Relaxed surfaces of Ca2Au6Ge3 (P-62m)

Miller indices refer to the conventional cell with roughly a = 7.8 Å, c = 4.5 Å. A slab's termination, or an adsorbate's site, needn't be the most stable one. Unless it was free, the lattice is the bulk crystal's, which may come from another functional.

A (10-10) slab (12 Au, 4 Ca and 6 Ge atoms), relaxed in r2SCAN with the first 8 atoms held:
22
Lattice="4.4396 0 0 0 7.6967 0 0 0 26.9368" pbc="T T F"
Ge 2.22 5.25 11.747
Ca 0 0 11.954
Au 2.22 2.643 12.087
Au 0 4.665 12.761
Ge 2.22 1.044 14.176
Au 0 2.215 14.176
Au 2.22 6.26 14.176
Au 0 4.665 15.59
Ge 2.22 5.079 7.078
Au 0 5.979 7.67
Au 2.22 2.78 7.946
Au 0 0.716 9.022
Au 2.22 6.383 9.486
Ca 0 3.85 9.79
Ge 2.22 1.308 9.982
Ca 0 7.667 16.28
Au 2.22 2.455 16.426
Ge 2.22 5.137 16.631
Ca 0 3.915 18.502
Au 2.22 6.787 18.46
Ge 2.22 1.76 18.928
Au 0 0.694 19.149

A (10-10) slab (24 Au, 8 Ca and 12 Ge atoms), relaxed in r2SCAN with the first 22 atoms held:
44
Lattice="4.4396 0 0 0 15.3933 0 0 0 28.351" pbc="T T F"
Ge 2.22 5.25 11.747
Ge 2.22 12.947 11.747
Ca 0 0 11.954
Ca 0 7.697 11.954
Au 2.22 2.643 12.087
Au 2.22 10.339 12.087
Au 0 4.665 12.761
Au 0 12.361 12.761
Ge 2.22 1.044 14.176
Au 0 2.215 14.176
Au 2.22 6.26 14.176
Ge 2.22 8.741 14.176
Au 0 9.912 14.176
Au 2.22 13.957 14.176
Au 0 4.665 15.59
Au 0 12.361 15.59
Au 2.22 2.643 16.264
Au 2.22 10.339 16.264
Ca 0 0 16.397
Ca 0 7.697 16.397
Ge 2.22 5.25 16.604
Ge 2.22 12.947 16.604
Ge 2.22 13.11 7.146
Au 0 13.903 7.838
Au 2.22 10.779 7.865
Au 0 8.224 9.107
Au 0 0.928 9.203
Au 2.22 14.435 9.621
Ge 2.22 1.886 9.668
Au 2.22 6.555 9.685
Ca 0 4.094 9.768
Ge 2.22 9.183 9.773
Ca 0 11.625 9.785
Ca 0 4.094 18.583
Ge 2.22 9.183 18.578
Ca 0 11.625 18.566
Ge 2.22 1.886 18.683
Au 2.22 6.555 18.666
Au 2.22 14.435 18.73
Au 0 0.928 19.148
Au 0 8.224 19.244
Au 2.22 10.779 20.486
Au 0 13.903 20.513
Ge 2.22 13.11 21.205

A (11-21) slab (24 Au, 8 Ca and 12 Ge atoms), relaxed in r2SCAN with the first 18 atoms held:
44
Lattice="8.8853 0 0 -1.1152 8.815 0 0 0 26.0826" pbc="T T F"
Au 4.372 1.801 11.549
Au 5.851 4.499 11.475
Au 1.238 4.563 11.549
Au 3.729 6.37 11.475
Au 6.59 7.476 11.724
Ca 7.77 2.095 12.092
Ca 1.103 7.972 12.092
Ge 7.975 5.375 12.487
Ge 4.331 8.586 12.487
Ge 2.113 2.397 12.757
Au 3.729 4.231 13.326
Au 7.063 0.071 14.383
Au -0.816 7.016 14.383
Au 6.59 4.318 14.457
Au 3.457 7.08 14.457
Au 1.038 1.178 14.632
Ca 4.437 1.673 15
Ca 1.103 4.612 15
Au 6.382 7.24 7.727
Au 4.643 5.267 8.617
Au 3.537 1.861 8.662
Au 1.402 3.743 8.662
Au 7.932 2.153 9.025
Au 1.14 8.139 9.025
Ge 5.644 3.051 9.343
Ge 2.318 5.983 9.343
Ca 7.925 5.414 9.363
Ca 4.376 8.542 9.363
Ge 7.547 8.562 9.588
Au 1.436 1.629 10.477
Ge 7.641 2.283 15.418
Ge 1.306 7.867 15.418
Ge 4.42 5.014 15.708
Au 6.023 6.834 16.51
Ge 7.712 8.75 17.037
Au 2.549 0.757 17.336
Au 0.431 2.624 17.336
Au 6.414 0.853 17.356
Au 0.042 6.47 17.356
Au 3.331 3.78 17.598
Ca 6.657 4.09 17.752
Ca 3.222 7.118 17.752
Ge 4.477 1.714 18.565
Ge 1.139 4.657 18.565

A (0001) slab (18 Au, 6 Ca and 9 Ge atoms), relaxed in r2SCAN with the first 11 atoms held:
33
Lattice="7.6967 0 0 -3.8483 6.6655 0 0 0 26.119" pbc="T T F"
Au 1.633 0 11.95
Au -0.816 1.414 11.95
Ca 3.848 2.222 11.95
Ca 0 4.444 11.95
Au 3.032 5.251 11.95
Ge 2.804 0 14.169
Au 5.285 0 14.169
Au 1.206 2.088 14.169
Ge -1.402 2.428 14.169
Ge 2.446 4.237 14.169
Au -2.643 4.577 14.169
Au 1.609 0 7.375
Au -0.805 1.393 7.375
Au 3.044 5.272 7.375
Ca 3.848 2.222 7.795
Ca 0 4.444 7.795
Ge 2.717 0 9.651
Ge -1.359 2.353 9.651
Ge 2.49 4.312 9.651
Au 5.218 0 9.835
Au 1.239 2.147 9.835
Au -2.609 4.519 9.835
Au 1.669 0 16.439
Au -0.834 1.445 16.439
Ca 3.848 2.222 16.384
Ca 0 4.444 16.384
Au 3.014 5.22 16.439
Au 5.218 0 18.437
Au 1.239 2.147 18.437
Au -2.609 4.519 18.437
Ge 2.729 0 18.775
Ge -1.364 2.363 18.775
Ge 2.484 4.302 18.775

A (20-21) slab (48 Au, 16 Ca and 24 Ge atoms), relaxed in r2SCAN with the first 34 atoms held:
88
Lattice="11.7507 0 0 -5.0413 14.5444 0 0 0 25.6813" pbc="T T F"
Ca 6.709 6.399 11.064
Ca 4.189 13.671 11.064
Au 2.285 1.656 11.306
Au -0.235 8.928 11.306
Au 4.242 4.023 11.508
Ge 3.43 6.367 11.508
Au 1.722 11.295 11.508
Ge 0.909 13.639 11.508
Au 7.244 3.375 11.71
Au 4.724 10.647 11.71
Ca 0.834 4.362 11.952
Ca -1.687 11.634 11.952
Ge 9.305 4.709 12.231
Ge 6.784 11.981 12.231
Au 9.966 2.178 12.503
Au 7.446 9.451 12.503
Au 7.244 0.783 12.841
Au 4.724 8.055 12.841
Au 4.242 0.194 13.178
Au 1.722 7.466 13.178
Ge 3.196 2.591 13.45
Ge 0.675 9.864 13.45
Ca 0.834 0.289 13.729
Ca -1.687 7.561 13.729
Au 5.64 2.819 13.972
Au 3.119 10.091 13.972
Ge 9.305 0.258 14.173
Au 7.597 5.186 14.173
Ge 6.784 7.53 14.173
Au 5.076 12.458 14.173
Au -1.152 4.538 14.375
Au -3.672 11.81 14.375
Ca 4.189 5.525 14.618
Ca 1.668 12.797 14.618
Ge 5.724 7.641 7.647
Ge 8.084 0.214 7.714
Au 6.899 12.931 7.971
Au 6.421 5.279 8.219
Au 4.189 12.535 8.211
Ge -2.422 12.63 8.482
Ca 3.348 5.209 8.592
Ge -0.019 5.359 8.602
Ca 0.923 12.464 8.586
Au 10.343 0.653 8.671
Au 7.993 7.575 8.733
Au 3.639 2.24 8.971
Au 1.222 9.478 9.031
Au 0.912 3.11 9.08
Au -1.537 10.406 9.133
Ca 9.187 3.353 9.317
Ca 6.753 10.366 9.365
Ge 5.872 3.263 9.514
Ge 3.427 10.576 9.507
Au 6.709 0.843 9.712
Au 4.253 8.083 9.658
Au -1.184 14.106 10.115
Au 1.299 6.827 10.167
Au -1.645 6.231 10.359
Au -3.958 13.598 10.627
Ge -0.183 1.428 10.71
Ge -2.66 8.652 10.723
Ge 0.931 5.812 14.957
Au -1.118 10.525 15.05
Ge -1.6 13.17 14.978
Au 1.633 3.287 15.329
Au 10.68 1.94 15.531
Au 8.149 9.191 15.557
Au 7.599 1.133 15.957
Au 5.108 8.388 16.038
Ge 6.767 3.559 16.166
Ge 4.2 10.846 16.17
Ca 1.709 8.625 16.319
Ca 4.113 1.589 16.357
Au -1.004 6.527 16.56
Au -3.545 13.773 16.583
Au 9.162 4.113 16.682
Au 6.603 11.386 16.68
Au 2.45 5.681 16.956
Au -0.137 13.308 17.002
Ge 0.882 1.584 17.07
Ca 7.552 6.64 17.106
Ca 4.998 13.904 17.082
Ge -1.706 8.82 17.194
Au 5.095 4.819 17.458
Au 2.4 11.915 17.479
Au 0.014 10.56 17.708
Ge 4.211 7.121 18.033
Ge 1.9 14.355 17.986

A (31-40) slab (36 Au, 12 Ca and 18 Ge atoms), relaxed in r2SCAN with the first 26 atoms held:
66
Lattice="4.4396 0 0 0 27.7507 0 0 0 27.8483" pbc="T T F"
Ca 0 6.404 12.103
Au 2.22 24.755 12.066
Au 0 3.267 12.159
Ge 2.22 15.72 12.332
Ca 0 18.145 12.72
Ge 2.22 27.164 12.662
Au 0 0.55 12.944
Au 2.22 8.937 12.868
Au 0 22.867 13.056
Ge 2.22 11.55 13.164
Au 2.22 20.742 13.225
Au 2.22 4.476 13.915
Au 0 10.738 14.008
Ca 0 13.875 13.952
Ge 2.22 23.192 14.181
Ge 2.22 6.884 14.511
Ca 0 25.616 14.568
Au 2.22 16.409 14.716
Au 0 8.021 14.792
Au 0 2.588 14.905
Ge 2.22 19.022 15.013
Au 2.22 0.463 15.074
Au 2.22 11.947 15.764
Ca 0 21.347 15.801
Au 0 18.21 15.857
Ge 2.22 2.912 16.03
Au 0 0.849 7.947
Ge 2.22 1.8 8.388
Au 2.22 26.911 8.369
Ca 0 3.879 9.107
Ge 2.22 24.614 9.344
Au 0 7.843 9.603
Au 0 23.622 9.758
Au 2.22 6.11 9.858
Ge 2.22 19.888 10.076
Ge 2.22 8.779 10.238
Ca 0 26.687 10.395
Au 2.22 17.531 10.675
Au 2.22 22.321 10.818
Au 2.22 1.427 10.953
Ca 0 10.875 10.96
Au 0 20.608 11.097
Ge 2.22 4.066 11.288
Au 0 15.097 11.288
Au 2.22 13.279 11.457
Ca 0 5.325 16.299
Au 0 15.489 16.347
Au 2.22 23.74 16.637
Au 0 10.048 16.721
Ge 2.22 14.436 16.692
Ge 2.22 26.373 16.752
Au 2.22 7.895 16.927
Au 2.22 19.923 17.355
Ca 0 1.125 17.591
Au 0 25.694 17.663
Ca 0 12.748 17.861
Ge 2.22 10.427 18.005
Au 0 22.98 18.34
Au 2.22 3.58 18.493
Ge 2.22 21.96 18.722
Ge 2.22 6.32 19.005
Ca 0 8.339 19.091
Au 2.22 27.344 19.08
Au 0 5.248 19.206
Au 0 2.636 20.149
Ge 2.22 1.63 20.439

A (21-30) slab (30 Au, 10 Ca and 15 Ge atoms), relaxed in r2SCAN with the first 22 atoms held:
55
Lattice="4.4396 0 0 0 20.3634 0 0 0 28.5068" pbc="T T F"
Au 2.22 14.09 11.91
Ge 2.22 0.53 11.993
Ge 2.22 16.665 12.443
Au 2.22 9.551 12.549
Ca 0 2.909 12.599
Au 0 15.78 13.21
Au 2.22 5.45 13.338
Au 0 7.581 13.363
Ge 2.22 11.896 13.361
Ca 0 18.909 13.439
Au 0 13.002 13.744
Au 2.22 0.999 14.43
Ge 2.22 7.803 14.513
Ge 2.22 3.574 14.962
Ca 0 10.182 15.118
Au 2.22 16.824 15.068
Au 0 2.689 15.729
Au 2.22 12.722 15.857
Au 0 14.854 15.882
Ge 2.22 19.169 15.88
Ca 0 5.818 15.958
Au 0 20.275 16.263
Au 2.22 16.998 8.517
Au 0 13.527 8.674
Au 0 18.875 8.671
Ge 2.22 20.266 8.702
Au 2.22 11.832 8.916
Ge 2.22 14.461 9.208
Ge 2.22 9.546 9.834
Au 2.22 2.199 10.036
Au 0 8.512 10.113
Ca 0 16.222 10.297
Au 0 5.581 10.691
Au 0 0.387 10.807
Ge 2.22 4.537 10.842
Au 2.22 18.576 10.865
Ca 0 11.58 11.035
Au 2.22 7.183 11.133
Au 2.22 8.448 17.007
Ge 2.22 15.029 17.025
Ca 0 17.479 17.533
Au 2.22 3.831 17.584
Ge 2.22 11.135 17.861
Au 0 10.042 18.032
Au 0 1.736 18.386
Au 0 7.296 18.443
Ca 0 13.305 18.475
Au 2.22 19.83 18.472
Ge 2.22 6.189 18.682
Au 2.22 15.792 19.335
Ge 2.22 2.016 19.668
Ca 0 4.371 19.685
Au 0 17.055 20.466
Ge 2.22 18.163 20.549
Ca 0 20.216 20.598

A (30-31) slab (36 Au, 12 Ca and 18 Ge atoms), relaxed in r2SCAN with the first 27 atoms held:
66
Lattice="7.6967 0 0 3.8483 14.8937 0 0 0 28.0542" pbc="T T F"
Au 5.285 13.896 11.603
Ge 10.501 13.896 11.603
Au 5.054 3.907 11.722
Ge 6.295 8.839 11.788
Au 6.88 11.278 11.874
Au 5.481 0.987 12.597
Ca 7.697 5.952 12.597
Ca 3.848 10.916 12.597
Au 3.032 5.59 13.319
Ge 2.446 8.029 13.405
Au 8.902 12.961 13.471
Au 1.437 2.972 13.59
Ge 6.652 2.972 13.59
Au 5.054 7.877 13.709
Ge 6.295 12.809 13.775
Au 3.032 0.354 13.861
Au 5.481 4.957 14.583
Ca 7.697 9.922 14.583
Ca 3.848 14.886 14.583
Au 3.032 9.56 15.306
Ge 10.143 11.999 15.392
Au 5.054 2.038 15.458
Ge 6.652 6.942 15.577
Au 9.133 6.942 15.577
Au 5.054 11.847 15.696
Ge 2.446 1.885 15.761
Au 3.032 4.324 15.848
Ge 6.24 0.755 7.348
Au 0.985 0.9 8.01
Au 6.825 3.05 8.164
Ca 3.839 2.739 8.777
Ca 3.883 12.89 8.808
Au 6.761 12.202 9.276
Ge 5.823 4.999 9.407
Ge 2.584 9.805 9.393
Ge 6.584 14.696 9.362
Au 9.162 14.817 9.541
Au 8.455 4.77 9.786
Au 5.016 10.035 9.855
Au 6.905 7.153 10.05
Au 9.356 11.825 10.584
Ca 7.697 1.919 10.747
Ca 3.755 7.017 10.661
Au 2.956 1.474 11.304
Au 8.928 8.88 11.335
Ge 2.477 3.983 11.395
Ca 7.722 3.99 16.535
Au 5.508 9.036 16.525
Ca 7.741 13.876 16.536
Au 10.804 13.618 17.165
Au 8.918 10.731 17.302
Ge 6.366 1.171 17.403
Au 1.245 0.792 17.639
Au 5.253 5.996 17.604
Ge 2.653 6.038 17.749
Au 2.98 8.526 17.868
Ge 6.535 10.819 17.961
Ca 7.749 7.878 18.376
Au 5.619 13.035 18.403
Ca 3.752 3.1 18.487
Au 4.822 0.388 19.227
Au 6.592 2.954 19.199
Au 8.787 4.93 19.326
Ge 6.32 5.355 19.784
Ge 2.493 0.01 19.918
Au 1.459 2.286 20.111
